Relaxed surfaces of SnTa3 (Pm-3n)

Miller indices refer to the conventional cell with roughly a = 5.3 Å. A slab's termination, or an adsorbate's site, needn't be the most stable one. Unless it was free, the lattice is the bulk crystal's, which may come from another functional.

A (211) slab (10 Sn and 30 Ta atoms), relaxed in r2SCAN:
40
Lattice="7.485 0 0 0 9.1672 0 0 0 24.6232" pbc="T T F"
Ta 1.108 2.555 7.732
Ta 6.377 7.139 7.732
Sn 3.811 1.396 7.899
Sn 3.674 5.98 7.899
Ta 5.879 3.501 8.05
Ta 1.606 8.084 8.05
Ta 6.785 0.751 8.65
Ta 0.7 5.335 8.65
Ta 2.751 3.788 9.647
Ta 4.734 8.371 9.647
Ta 1.86 0.702 10.055
Ta 5.625 5.286 10.055
Sn 0.029 3.015 10.327
Sn 7.456 7.599 10.327
Ta 4.718 2.321 10.646
Ta 2.767 6.905 10.646
Ta 6.503 0.718 11.758
Ta 0.982 5.301 11.758
Sn 3.742 0 12.312
Ta 1.984 2.292 12.312
Sn 3.742 4.584 12.312
Ta 5.501 6.875 12.312
Ta 6.503 3.866 12.865
Ta 0.982 8.449 12.865
Ta 4.718 2.262 13.977
Ta 2.767 6.846 13.977
Sn 0.029 1.569 14.297
Sn 7.456 6.152 14.297
Ta 1.86 3.881 14.569
Ta 5.625 8.465 14.569
Ta 2.751 0.796 14.976
Ta 4.734 5.379 14.976
Ta 6.785 3.832 15.973
Ta 0.7 8.416 15.973
Ta 5.879 1.083 16.573
Ta 1.606 5.667 16.573
Sn 3.811 3.187 16.724
Sn 3.674 7.771 16.724
Ta 1.108 2.028 16.891
Ta 6.377 6.612 16.891

A (310) slab (28 Sn and 84 Ta atoms), relaxed in r2SCAN:
112
Lattice="10.5853 0 0 0 16.7369 0 0 0 26.6158" pbc="T T F"
Sn 2.654 8.322 7.403
Sn 0.012 16.613 7.464
Ta 7.937 8.491 7.871
Ta 2.657 11.099 8.073
Ta 5.355 7.339 8.156
Ta 10.531 7.354 8.151
Ta 3.869 14.058 8.533
Ta 1.37 14.192 8.518
Ta 6.596 14.205 8.6
Ta 9.231 14.262 8.564
Ta 2.681 0.075 8.692
Ta 7.932 0.136 8.685
Sn 2.658 3.248 8.796
Sn 7.939 3.317 8.856
Ta 0.044 4.731 8.85
Ta 5.27 4.716 8.856
Sn 5.348 11.605 9.1
Sn 10.549 11.657 9.079
Ta 2.64 6.189 9.343
Ta 7.942 6.269 9.387
Ta 10.575 2.061 9.492
Ta 5.304 2.118 9.562
Ta 1.337 9.213 9.973
Ta 3.953 9.193 9.99
Ta 6.626 9.157 10.139
Ta 9.25 9.176 10.126
Ta 7.951 12.16 10.245
Ta 5.284 16.308 10.209
Ta 2.648 12.133 10.42
Ta 0.021 16.294 10.406
Sn 5.308 6.665 10.902
Sn 10.563 6.688 10.893
Sn 7.934 15.085 10.938
Sn 2.647 15.032 10.952
Ta 2.618 1.234 11.093
Ta 7.963 1.264 11.082
Ta 5.327 13.778 11.235
Ta 10.534 13.763 11.261
Ta 1.304 4.139 11.457
Ta 3.978 4.12 11.485
Ta 6.62 4.116 11.547
Ta 9.26 4.138 11.555
Ta 2.641 7.15 11.967
Ta 7.939 7.189 12.075
Ta 0.021 11.307 12.141
Ta 5.249 11.302 12.131
Sn 5.281 1.61 12.417
Sn 0.008 1.665 12.44
Sn 2.637 10.019 12.548
Sn 7.928 10.104 12.628
Ta 5.302 8.786 12.895
Ta 10.559 8.789 12.888
Ta 7.939 12.982 12.926
Ta 2.64 12.899 12.999
Ta 1.316 15.926 13.3
Ta 3.972 15.89 13.313
Ta 6.609 15.874 13.316
Ta 9.265 15.91 13.302
Ta 7.933 2.164 13.617
Ta 2.646 2.081 13.69
Ta 0.009 6.277 13.721
Ta 5.266 6.274 13.727
Sn 2.636 4.96 13.987
Sn 7.93 5.045 14.068
Sn 5.301 13.398 14.175
Sn 10.573 13.453 14.199
Ta 5.314 3.756 14.474
Ta 10.542 3.761 14.485
Ta 2.646 7.874 14.54
Ta 7.933 7.913 14.649
Ta 1.328 10.947 15.069
Ta 3.967 10.925 15.061
Ta 9.271 10.943 15.131
Ta 6.597 10.924 15.159
Ta 0.034 1.286 15.381
Ta 5.242 1.3 15.355
Ta 2.671 13.799 15.534
Ta 7.911 13.83 15.522
Sn 7.94 0.031 15.664
Sn 0.015 8.398 15.714
Sn 5.27 8.375 15.723
Sn 2.641 16.715 15.678
Ta 7.941 2.93 16.196
Ta 5.314 15.506 16.21
Ta 2.658 2.903 16.371
Ta 10.576 15.492 16.407
Ta 1.334 5.906 16.477
Ta 3.957 5.887 16.489
Ta 6.63 5.85 16.643
Ta 9.246 5.87 16.625
Ta 0.012 12.945 17.053
Ta 5.282 13.002 17.124
Ta 2.649 8.794 17.229
Ta 7.933 8.874 17.273
Sn 5.257 3.406 17.536
Sn 0.055 3.458 17.516
Ta 5.336 10.332 17.766
Ta 10.563 10.348 17.76
Sn 2.647 11.746 17.76
Sn 7.951 11.816 17.82
Ta 2.64 14.928 17.93
Ta 7.973 14.988 17.924
Ta 1.304 0.858 18.016
Ta 3.939 0.801 18.052
Ta 6.662 0.871 18.098
Ta 9.162 1.005 18.083
Ta 7.95 3.965 18.543
Ta 0.062 7.724 18.46
Ta 5.238 7.709 18.465
Ta 2.644 6.572 18.744
Sn 7.947 6.741 19.213
Sn 5.304 15.187 19.152

A (210) slab (20 Sn and 60 Ta atoms), relaxed in r2SCAN:
80
Lattice="5.2927 0 0 0 23.6695 0 0 0 26.7348" pbc="T T F"
Sn 0 23.513 7.471
Sn 2.646 15.265 8.324
Ta 0 16.648 8.35
Sn 2.646 3.441 8.392
Ta 0 4.85 8.382
Ta 2.646 0.253 8.594
Ta 2.646 12.141 8.685
Ta 2.646 18.244 8.738
Ta 2.646 6.408 8.763
Ta 1.376 21.284 8.822
Ta 3.917 21.284 8.822
Ta 1.394 9.501 8.857
Ta 3.899 9.501 8.857
Ta 0 2.331 9.165
Ta 0 14.273 9.294
Sn 0 7.166 9.92
Sn 0 18.938 9.921
Ta 0 11.762 10.176
Ta 0 23.66 10.421
Ta 2.646 1.732 10.877
Ta 1.327 4.713 10.914
Ta 3.965 4.713 10.914
Ta 2.646 13.591 10.881
Ta 1.318 16.49 10.933
Ta 3.974 16.49 10.933
Ta 2.646 7.741 11.01
Ta 2.646 19.54 11.01
Sn 2.646 10.69 11.149
Sn 2.646 22.482 11.105
Ta 0 21.279 11.635
Ta 0 9.49 11.67
Sn 0 2.374 12.12
Sn 0 14.113 12.159
Ta 0 7.116 12.848
Ta 0 18.957 12.861
Ta 1.319 0.034 13.318
Ta 3.973 0.034 13.318
Ta 2.646 2.977 13.279
Ta 2.646 14.817 13.282
Sn 2.646 5.917 13.367
Ta 1.319 11.801 13.417
Ta 3.973 11.801 13.417
Sn 2.646 17.752 13.367
Ta 2.646 8.858 13.456
Ta 2.646 20.687 13.453
Ta 0 4.718 13.887
Ta 0 16.547 13.873
Sn 0 9.461 14.615
Sn 0 21.391 14.576
Ta 0 2.345 15.065
Ta 0 14.225 15.1
Sn 2.646 1.145 15.586
Sn 2.646 13.023 15.63
Ta 2.646 4.094 15.725
Ta 2.646 15.965 15.725
Ta 1.327 7.122 15.821
Ta 3.965 7.122 15.821
Ta 1.318 19.014 15.802
Ta 3.974 19.014 15.802
Ta 2.646 10.103 15.858
Ta 2.646 21.913 15.854
Ta 0 11.844 16.314
Ta 0 0.072 16.558
Sn 0 4.669 16.815
Sn 0 16.566 16.814
Ta 0 21.231 17.441
Ta 0 9.504 17.57
Ta 1.394 2.333 17.878
Ta 3.899 2.333 17.878
Ta 1.376 14.22 17.913
Ta 3.917 14.22 17.913
Ta 2.646 5.427 17.971
Ta 2.646 17.261 17.997
Ta 2.646 11.582 18.141
Ta 2.646 23.363 18.05
Sn 2.646 8.393 18.342
Ta 0 6.985 18.353
Ta 0 18.856 18.385
Sn 2.646 20.239 18.41
Sn 0 11.992 19.264

A (311) slab (28 Sn and 84 Ta atoms), relaxed in r2SCAN with the first 42 atoms held:
112
Lattice="12.9643 0 0 -4.3214 14.3326 0 0 0 26.0706" pbc="T T F"
Sn 2.161 0.651 11.041
Sn 0 7.818 11.041
Ta 0.54 3.095 11.439
Ta 3.781 3.095 11.439
Ta 6.482 4.886 11.439
Ta -1.621 10.261 11.439
Ta 1.621 10.261 11.439
Ta 4.321 12.052 11.439
Sn 6.482 1.954 11.838
Sn 4.321 9.121 11.838
Ta 9.183 0.814 12.237
Ta 12.424 0.814 12.237
Ta 4.321 6.189 12.237
Ta 7.022 7.981 12.237
Ta 10.263 7.981 12.237
Ta 2.161 13.355 12.237
Sn 10.804 3.257 12.636
Sn 8.643 10.424 12.636
Ta 4.321 0.326 13.035
Ta -0.54 5.7 13.035
Ta 9.183 5.7 13.035
Ta 2.161 7.492 13.035
Ta -2.701 12.867 13.035
Ta 7.022 12.867 13.035
Sn 2.161 4.56 13.434
Sn 0 11.727 13.434
Ta 2.161 1.629 13.833
Ta 4.862 3.42 13.833
Ta 8.103 3.42 13.833
Ta 0 8.795 13.833
Ta 2.701 10.587 13.833
Ta 5.942 10.587 13.833
Sn 6.482 5.863 14.232
Sn 4.321 13.03 14.232
Ta 7.022 1.14 14.631
Ta 10.263 1.14 14.631
Ta 0 2.932 14.631
Ta 4.862 8.306 14.631
Ta 8.103 8.306 14.631
Ta -2.161 10.098 14.631
Sn 0 0 15.03
Sn -2.161 7.166 15.03
Ta 4.172 7.869 7.71
Sn 6.337 9.856 7.662
Ta 10.452 0.439 7.792
Sn 8.518 2.703 7.765
Ta 8.282 7.591 7.795
Ta 9.939 5.247 8.228
Ta 7.79 12.366 8.246
Ta 4.954 12.443 8.414
Sn 0.012 3.778 8.534
Ta 7.081 5.217 8.494
Ta 0.327 6.689 8.496
Sn -2.077 10.945 8.537
Ta -1.844 13.901 8.497
Ta 2.653 2.449 8.989
Ta 0.613 9.58 8.959
Ta 0.086 0.778 9.108
Ta -2.063 7.939 9.096
Ta 5.911 2.826 9.163
Ta 3.809 10.064 9.198
Sn 4.23 5.21 9.285
Sn 2.092 12.417 9.306
Ta 8.1 0.499 9.664
Ta 5.948 7.664 9.682
Ta 8.694 9.419 9.839
Ta 4.822 0.568 9.946
Ta 10.81 2.241 9.865
Ta 2.681 7.701 9.921
Sn 8.666 6.553 10.398
Sn 6.49 13.708 10.393
Ta -1.613 5.37 10.509
Ta -3.735 12.546 10.49
Ta 8.652 3.648 10.633
Ta 6.49 10.79 10.577
Ta 1.618 5.348 10.682
Ta -0.537 12.562 10.673
Ta 10.812 4.218 15.388
Ta 8.637 11.41 15.409
Ta 1.579 13.233 15.444
Ta 3.753 6.066 15.49
Ta 0.521 6.023 15.558
Ta -1.642 13.175 15.579
Sn 4.282 1.317 15.671
Sn 2.138 8.494 15.679
Ta 6.471 12.791 16.118
Ta 2.686 3.706 16.228
Ta 8.635 5.595 16.16
Ta 0.543 10.868 16.208
Ta 5.928 3.753 16.387
Ta 3.776 10.926 16.407
Sn 8.716 2.652 16.782
Sn 6.516 9.843 16.767
Ta 6.397 6.93 16.879
Ta 4.313 14.068 16.907
Ta 1.657 1.257 16.968
Ta -0.509 8.411 16.968
Ta 11.557 1.216 17.085
Ta 9.342 8.343 17.094
Sn 0.042 3.798 17.54
Sn -2.132 10.938 17.533
Ta 6.339 1.082 17.579
Ta -1.826 6.064 17.58
Ta 4.124 8.281 17.649
Ta -3.975 13.251 17.569
Ta 1.78 6.657 17.828
Ta -0.361 13.859 17.838
Ta 4.033 2.41 18.27
Ta 1.848 9.569 18.283
Sn 2.218 12.523 18.314
Ta 7.284 4.878 18.366
Sn 4.387 5.371 18.405

A (100) slab (12 Sn and 36 Ta atoms), relaxed in r2SCAN:
48
Lattice="7.485 0 0 0 7.485 0 0 0 30.778" pbc="T T F"
Ta 1.871 1.871 7.638
Sn 3.817 3.817 8.539
Sn 7.411 7.411 8.539
Ta 4.587 0.988 8.958
Ta 6.641 2.754 8.958
Ta 0.988 4.587 8.958
Ta 2.754 6.641 8.958
Ta 5.614 5.614 9.916
Ta 1.871 1.871 10.12
Ta 6.54 0.934 11.375
Ta 4.687 2.809 11.375
Ta 2.809 4.687 11.375
Ta 0.934 6.54 11.375
Sn 7.467 3.76 11.513
Sn 3.76 7.467 11.513
Ta 5.614 5.614 12.706
Ta 1.871 1.871 12.777
Sn 3.746 3.746 14.035
Sn 7.482 7.482 14.035
Ta 4.682 0.933 14.08
Ta 6.545 2.81 14.08
Ta 0.933 4.682 14.08
Ta 2.81 6.545 14.08
Ta 1.871 1.871 15.408
Ta 5.614 5.614 15.37
Sn 3.739 0.003 16.743
Ta 6.552 0.94 16.698
Ta 4.675 2.803 16.698
Sn 0.003 3.739 16.743
Ta 2.803 4.675 16.698
Ta 0.94 6.552 16.698
Ta 5.614 5.614 18.001
Ta 1.871 1.871 18.072
Sn 0.018 0.018 19.265
Sn 3.725 3.725 19.265
Ta 4.676 0.945 19.403
Ta 6.551 2.798 19.403
Ta 0.945 4.676 19.403
Ta 2.798 6.551 19.403
Ta 5.614 5.614 20.658
Ta 1.871 1.871 20.862
Ta 6.497 0.844 21.82
Ta 4.731 2.898 21.82
Ta 2.898 4.731 21.82
Ta 0.844 6.497 21.82
Sn 3.668 0.074 22.239
Sn 0.074 3.668 22.239
Ta 5.614 5.614 23.14

A (210) slab (10 Sn and 30 Ta atoms), relaxed in r2SCAN with the first 16 atoms held:
40
Lattice="5.2927 0 0 0 11.8348 0 0 0 26.143" pbc="T T F"
Ta 0 4.734 11
Sn 0 9.468 11.592
Ta 0 2.367 12.184
Sn 2.646 1.183 12.776
Ta 2.646 4.142 12.776
Ta 1.323 7.101 12.776
Ta 3.969 7.101 12.776
Ta 2.646 10.06 12.776
Ta 0 0 13.367
Sn 0 4.734 13.959
Ta 0 9.468 14.551
Ta 1.323 2.367 15.143
Ta 3.969 2.367 15.143
Ta 2.646 5.326 15.143
Sn 2.646 8.284 15.143
Ta 2.646 11.243 15.143
Ta 0 0.088 7.737
Sn 2.646 10.535 7.733
Ta 2.646 1.655 8.135
Ta 2.646 7.444 8.093
Ta 1.394 4.794 8.229
Ta 3.899 4.794 8.229
Ta 0 9.566 8.721
Sn 0 2.414 9.255
Ta 0 7.063 9.599
Ta 2.646 8.877 10.322
Ta 1.318 11.805 10.324
Ta 3.975 11.805 10.324
Ta 2.646 3.013 10.357
Sn 2.646 5.972 10.522
Ta 0 7.079 15.711
Sn 0 11.788 16.278
Ta 0 4.736 16.904
Ta 2.646 0.676 17.429
Ta 1.371 9.443 17.388
Ta 3.922 9.443 17.388
Ta 2.646 6.757 17.525
Sn 2.646 3.628 17.66
Ta 0 2.273 17.768
Sn 0 7.173 18.661
